Relaxed structures: P-4m2 InGaP2(100) [zincblende (110)] on I4/mmm Bi2O2Se(103)

3 cells of InGaP2(100) on 2 of Bi2O2Se(103), with [010] along [010]; the film is strained by −1.4% and −2.5% in the plane and +1.3% along its normal. The learned potential PET-MAD placed the film on the substrate, for up to three pairs of terminations. DFT then relaxed up to 6 Å on each side of the interface, with the rest of the substrate held and the rest of the film rigid, and the same atoms of each slab alone.

The interface (32 Bi, 18 Ga, 18 In, 32 O, 36 P and 16 Se atoms), relaxed in r2SCAN+rVV10:
152
Lattice="3.8845 0 0 0 16.8887 0 0 0 60.48" pbc="T T F"
O 1.914 6.685 7.601
O 3.856 15.13 7.601
Bi 1.919 4.446 8.131
Bi 3.861 12.89 8.131
Se 3.872 1.992 8.395
Bi 3.804 7.522 8.435
Se 1.93 10.436 8.395
Bi 1.862 15.966 8.435
O 3.864 5.377 8.94
O 1.922 13.822 8.94
O 1.933 4.138 10.325
O 3.875 12.583 10.325
Bi 1.938 1.848 10.729
Bi 3.88 10.293 10.729
Se 1.968 7.634 10.959
Se 0.026 16.078 10.959
Bi 3.873 4.982 11.279
Bi 1.931 13.427 11.279
O 3.877 2.798 11.747
O 1.934 11.242 11.747
O 1.942 1.405 13.111
O 0 9.85 13.111
Bi 0 7.597 13.646
Bi 1.942 16.041 13.646
Se 1.942 4.957 13.813
Se 0 13.402 13.813
Bi 0 2.318 13.981
Bi 1.942 10.763 13.981
O 0 0.065 14.516
O 1.942 8.509 14.516
O 0 7.169 15.922
O 1.942 15.614 15.922
Bi 0 4.916 16.458
Bi 1.942 13.361 16.458
Se 1.942 2.277 16.625
Se 0 10.721 16.625
Bi 1.942 8.082 16.792
Bi 0 16.527 16.792
O 1.942 5.829 17.328
O 0 14.274 17.328
O 0 4.489 18.734
O 1.942 12.933 18.734
Bi 0 2.236 19.269
Bi 1.942 10.68 19.269
Se 0 8.041 19.437
Se 1.942 16.485 19.437
Bi 1.942 5.402 19.604
Bi 0 13.846 19.604
O 1.942 3.149 20.139
O 0 11.593 20.139
O 0 1.809 21.545
O 1.942 10.253 21.545
Bi 1.942 8 22.081
Bi 0 16.444 22.081
Se 0 5.361 22.248
Se 1.942 13.805 22.248
Bi 1.942 2.721 22.416
Bi 0 11.166 22.416
O 1.942 0.469 22.951
O 0 8.913 22.951
O 1.942 7.588 24.337
O 0 16.015 24.367
Bi 1.943 5.396 24.945
Se 1.942 11.126 24.936
Bi 0.001 13.59 24.993
Bi 0.001 8.616 25.167
Bi 1.943 16.883 25.19
Se 0 2.648 25.398
O 0 6.298 25.759
O 1.942 14.605 25.804
O 0 13.218 27.2
O 1.943 5.023 27.266
Se 1.942 8.514 27.723
Bi 1.943 2.877 27.974
Bi 0.001 6.107 28.039
Bi 0 10.641 28.014
Bi 1.942 14.231 27.963
Se 0 16.485 27.959
O 0 3.781 28.989
O 1.942 11.967 28.993
P 1.943 1.206 30.431
P 1.942 5.994 30.452
Ga 0.001 16.823 30.459
P 1.942 11.731 30.623
Ga 0 4.658 30.778
Ga 0 10.453 30.806
In 1.943 13.599 32.339
P 0.001 15.196 32.321
In 1.942 7.571 32.423
In 1.942 2.103 32.723
P 0 9.124 32.669
P 0 3.611 32.821
P 1.942 11.986 34.409
Ga 0 16.164 34.528
P 1.942 0.552 34.639
P 1.942 6.277 34.582
Ga 0 10.606 34.55
Ga 0 5.007 34.666
In 1.941 2.122 36.586
P 0 3.693 36.585
In 1.941 7.752 36.586
P 0 9.323 36.585
In 1.941 13.381 36.586
P 0 14.953 36.585
P 1.942 0.626 38.604
Ga 3.883 4.946 38.602
P 1.942 6.255 38.604
Ga 3.883 10.575 38.602
P 1.942 11.885 38.604
Ga 3.883 16.205 38.602
In 1.941 2.122 40.621
P 0 3.693 40.621
In 1.941 7.752 40.621
P 0 9.323 40.621
In 1.941 13.381 40.621
P 0 14.953 40.621
P 1.942 0.626 42.64
Ga 3.883 4.946 42.638
P 1.942 6.255 42.64
Ga 3.883 10.575 42.638
P 1.942 11.885 42.64
Ga 3.883 16.205 42.638
In 1.941 2.122 44.657
P 0 3.693 44.657
In 1.941 7.752 44.657
P 0 9.323 44.657
In 1.941 13.381 44.657
P 0 14.953 44.657
P 1.942 0.626 46.676
Ga 3.883 4.946 46.674
P 1.942 6.255 46.676
Ga 3.883 10.575 46.674
P 1.942 11.885 46.676
Ga 3.883 16.205 46.674
In 1.944 2.139 48.664
P 0.002 3.716 48.702
In 1.944 7.769 48.664
P 0.002 9.346 48.702
In 1.944 13.398 48.664
P 0.002 14.976 48.702
P 1.948 0.647 50.711
P 1.948 6.277 50.711
P 1.948 11.906 50.711
Ga 0.006 4.952 50.757
Ga 0.006 10.582 50.757
Ga 0.006 16.211 50.757
In 1.941 2.526 52.331
In 1.941 8.155 52.331
In 1.941 13.785 52.331
P 0.001 3.918 52.907
P 0.001 9.548 52.907
P 0.001 15.178 52.907

The strained slab of P-4m2 InGaP2(100) [zincblende (110)] alone (18 Ga, 18 In and 36 P atoms), relaxed in r2SCAN+rVV10:
72
Lattice="3.8845 0 0 0 16.8887 0 0 0 35.84" pbc="T T F"
P 1.94 0.741 6.572
P 1.94 6.37 6.572
P 1.94 12 6.572
Ga 3.883 5.322 7.314
Ga 3.883 10.951 7.314
Ga 3.882 16.581 7.314
In 1.942 2.098 8.746
In 1.942 7.728 8.746
In 1.941 13.357 8.746
P 3.884 3.67 8.954
P 3.884 9.299 8.954
P 3.884 14.929 8.954
P 1.94 0.662 10.864
Ga 3.882 4.963 10.947
P 1.94 6.291 10.864
Ga 3.882 10.592 10.947
P 1.94 11.921 10.864
Ga 3.882 16.222 10.947
In 1.937 2.12 12.927
P 3.88 3.691 12.927
In 1.937 7.749 12.927
P 3.88 9.321 12.927
In 1.937 13.379 12.927
P 3.88 14.95 12.927
P 1.938 0.623 14.946
Ga 3.879 4.943 14.944
P 1.938 6.253 14.946
Ga 3.879 10.573 14.944
P 1.938 11.883 14.946
Ga 3.879 16.202 14.944
In 1.937 2.12 16.963
P 3.88 3.691 16.963
In 1.937 7.749 16.963
P 3.88 9.321 16.963
In 1.937 13.379 16.963
P 3.88 14.95 16.963
P 1.938 0.623 18.982
Ga 3.879 4.943 18.98
P 1.938 6.253 18.982
Ga 3.879 10.573 18.98
P 1.938 11.883 18.982
Ga 3.879 16.202 18.98
In 1.937 2.12 20.999
P 3.88 3.691 20.999
In 1.937 7.749 20.999
P 3.88 9.321 20.999
In 1.937 13.379 20.999
P 3.88 14.95 20.999
P 1.938 0.623 23.018
Ga 3.879 4.943 23.016
P 1.938 6.253 23.018
Ga 3.879 10.573 23.016
P 1.938 11.883 23.018
Ga 3.879 16.202 23.016
In 1.94 2.137 25.006
P 3.883 3.714 25.044
In 1.94 7.766 25.006
P 3.883 9.344 25.044
In 1.94 13.396 25.006
P 3.883 14.973 25.044
P 1.944 0.645 27.053
Ga 0.002 4.95 27.099
P 1.944 6.274 27.053
Ga 0.002 10.579 27.099
P 1.944 11.904 27.053
Ga 0.002 16.209 27.099
In 1.937 2.523 28.673
In 1.937 8.153 28.673
In 1.937 13.782 28.673
P 3.881 3.916 29.249
P 3.881 9.546 29.249
P 3.881 15.175 29.249

The interface (32 Bi, 18 Ga, 18 In, 32 O, 36 P and 16 Se atoms), relaxed in r2SCAN+rVV10:
152
Lattice="3.8845 0 0 0 16.8887 0 0 0 60.48" pbc="T T F"
O 1.914 6.685 7.47
O 3.856 15.13 7.47
Bi 1.919 4.446 7.999
Bi 3.861 12.89 7.999
Se 3.872 1.992 8.264
Bi 3.804 7.522 8.303
Se 1.93 10.436 8.264
Bi 1.862 15.966 8.303
O 3.864 5.377 8.808
O 1.922 13.822 8.808
O 1.933 4.138 10.194
O 3.875 12.583 10.194
Bi 1.938 1.848 10.597
Bi 3.88 10.293 10.597
Se 1.968 7.634 10.828
Se 0.026 16.078 10.828
Bi 3.873 4.982 11.147
Bi 1.931 13.427 11.147
O 3.877 2.798 11.615
O 1.934 11.242 11.615
O 1.942 1.405 12.979
O 0 9.85 12.979
Bi 0 7.597 13.515
Bi 1.942 16.041 13.515
Se 1.942 4.957 13.682
Se 0 13.402 13.682
Bi 0 2.318 13.849
Bi 1.942 10.763 13.849
O 0 0.065 14.385
O 1.942 8.509 14.385
O 0 7.169 15.791
O 1.942 15.614 15.791
Bi 0 4.916 16.326
Bi 1.942 13.361 16.326
Se 1.942 2.277 16.494
Se 0 10.721 16.494
Bi 1.942 8.082 16.661
Bi 0 16.527 16.661
O 1.942 5.829 17.197
O 0 14.274 17.197
O 0 4.489 18.602
O 1.942 12.933 18.602
Bi 0 2.236 19.138
Bi 1.942 10.68 19.138
Se 0 8.041 19.305
Se 1.942 16.485 19.305
Bi 1.942 5.402 19.473
Bi 0 13.846 19.473
O 1.942 3.149 20.008
O 0 11.593 20.008
O 0 1.809 21.414
O 1.942 10.253 21.414
Bi 1.942 8 21.949
Bi 0 16.444 21.949
Se 0 5.361 22.117
Se 1.942 13.805 22.117
Bi 1.942 2.721 22.284
Bi 0 11.166 22.284
O 1.942 0.469 22.82
O 0 8.913 22.82
O 3.865 15.998 24.18
O 1.979 7.603 24.278
Bi 1.979 5.355 24.849
Se 3.811 2.819 25.038
Bi 3.848 13.806 25.095
Bi 1.936 16.848 25.051
Bi 3.884 8.438 25.161
Se 1.96 11.046 25.441
O 1.919 14.758 25.632
O 0.035 6.247 25.709
O 1.982 4.823 27.095
O 3.774 13.449 27.25
Se 0.007 0.175 27.406
Bi 2.186 2.581 27.416
Bi 3.879 11.353 27.716
Se 2.892 8.449 28.048
Bi 3.872 5.633 28.111
Bi 2.29 15.195 28.548
O 3.814 3.305 28.7
O 1.969 11.498 29.212
P 1.951 0.508 30.475
In 0.006 2.094 30.524
P 1.876 6.236 30.481
In 3.807 7.894 30.525
In 0.025 13.879 30.596
P 1.955 12.255 30.661
P 3.807 3.737 32.457
Ga 1.855 5.076 32.514
P 3.823 9.46 32.47
Ga 1.88 10.788 32.516
P 3.882 15.156 32.718
Ga 1.94 16.471 32.653
P 1.885 6.353 34.539
In 3.828 7.944 34.534
P 1.899 0.815 34.639
In 3.838 2.361 34.558
P 1.898 11.989 34.563
In 3.842 13.551 34.612
P 3.832 3.818 36.591
Ga 1.889 5.128 36.59
P 3.832 9.448 36.591
Ga 1.889 10.758 36.59
P 3.832 15.077 36.591
Ga 1.889 16.387 36.59
P 1.891 0.75 38.609
In 3.832 2.322 38.609
P 1.891 6.38 38.609
In 3.832 7.952 38.609
P 1.891 12.01 38.609
In 3.832 13.581 38.609
P 3.832 3.818 40.627
Ga 1.889 5.128 40.626
P 3.832 9.448 40.627
Ga 1.889 10.758 40.626
P 3.832 15.077 40.627
Ga 1.889 16.387 40.626
P 1.891 0.75 42.645
In 3.832 2.322 42.645
P 1.891 6.38 42.645
In 3.832 7.952 42.645
P 1.891 12.01 42.645
In 3.832 13.581 42.645
P 3.832 3.818 44.663
Ga 1.889 5.128 44.662
P 3.832 9.448 44.663
Ga 1.889 10.758 44.662
P 3.832 15.077 44.663
Ga 1.889 16.387 44.662
P 1.891 0.75 46.681
In 3.832 2.322 46.681
P 1.891 6.38 46.681
In 3.832 7.952 46.681
P 1.891 12.01 46.681
In 3.832 13.581 46.681
P 3.836 3.781 48.733
Ga 1.894 5.103 48.657
P 3.836 9.41 48.733
Ga 1.894 10.733 48.657
P 3.836 15.04 48.733
Ga 1.894 16.362 48.657
P 1.897 0.764 50.649
P 1.897 6.394 50.649
P 1.897 12.023 50.649
In 3.841 2.333 50.846
In 3.841 7.963 50.846
In 3.841 13.592 50.846
Ga 1.889 4.762 52.301
Ga 1.889 10.392 52.301
Ga 1.889 16.021 52.301
P 3.832 3.704 53.019
P 3.832 9.334 53.019
P 3.832 14.963 53.019

The strained slab of P-4m2 InGaP2(100) [zincblende (110)] alone (18 Ga, 18 In and 36 P atoms), relaxed in r2SCAN+rVV10:
72
Lattice="3.8845 0 0 0 16.8887 0 0 0 35.84" pbc="T T F"
P 1.887 0.61 6.587
P 1.886 6.239 6.587
P 1.887 11.868 6.588
In 3.829 2.01 7.152
In 3.829 7.639 7.152
In 3.829 13.268 7.153
Ga 1.888 5.222 8.729
Ga 1.888 10.851 8.73
Ga 1.888 16.481 8.729
P 3.83 3.889 8.777
P 3.83 9.518 8.777
P 3.83 15.148 8.777
P 1.888 0.813 10.795
In 3.831 2.391 10.82
P 1.888 6.442 10.796
In 3.831 8.021 10.82
P 1.888 12.072 10.796
In 3.83 13.65 10.82
P 3.831 3.897 12.823
Ga 1.888 5.207 12.822
P 3.831 9.527 12.823
Ga 1.888 10.837 12.822
P 3.831 15.156 12.823
Ga 1.888 16.466 12.822
P 1.889 0.829 14.841
In 3.83 2.401 14.841
P 1.889 6.459 14.841
In 3.83 8.031 14.841
P 1.889 12.089 14.841
In 3.83 13.66 14.841
P 3.831 3.897 16.859
Ga 1.888 5.207 16.858
P 3.831 9.527 16.859
Ga 1.888 10.837 16.858
P 3.831 15.156 16.859
Ga 1.888 16.466 16.858
P 1.889 0.829 18.877
In 3.83 2.401 18.877
P 1.889 6.459 18.877
In 3.83 8.031 18.877
P 1.889 12.089 18.877
In 3.83 13.66 18.877
P 3.831 3.897 20.895
Ga 1.888 5.207 20.894
P 3.831 9.527 20.895
Ga 1.888 10.837 20.894
P 3.831 15.156 20.895
Ga 1.888 16.466 20.894
P 1.889 0.829 22.913
In 3.83 2.401 22.913
P 1.889 6.459 22.913
In 3.83 8.031 22.913
P 1.889 12.089 22.913
In 3.83 13.66 22.913
Ga 1.892 5.182 24.89
Ga 1.892 10.812 24.89
Ga 1.892 16.441 24.89
P 3.834 3.86 24.965
P 3.834 9.489 24.965
P 3.834 15.119 24.965
P 1.896 0.843 26.881
P 1.896 6.473 26.881
P 1.896 12.102 26.881
In 3.839 2.412 27.078
In 3.839 8.042 27.078
In 3.839 13.671 27.078
Ga 1.887 4.841 28.533
Ga 1.887 10.471 28.533
Ga 1.887 16.1 28.533
P 3.831 3.783 29.251
P 3.831 9.413 29.251
P 3.831 15.042 29.251
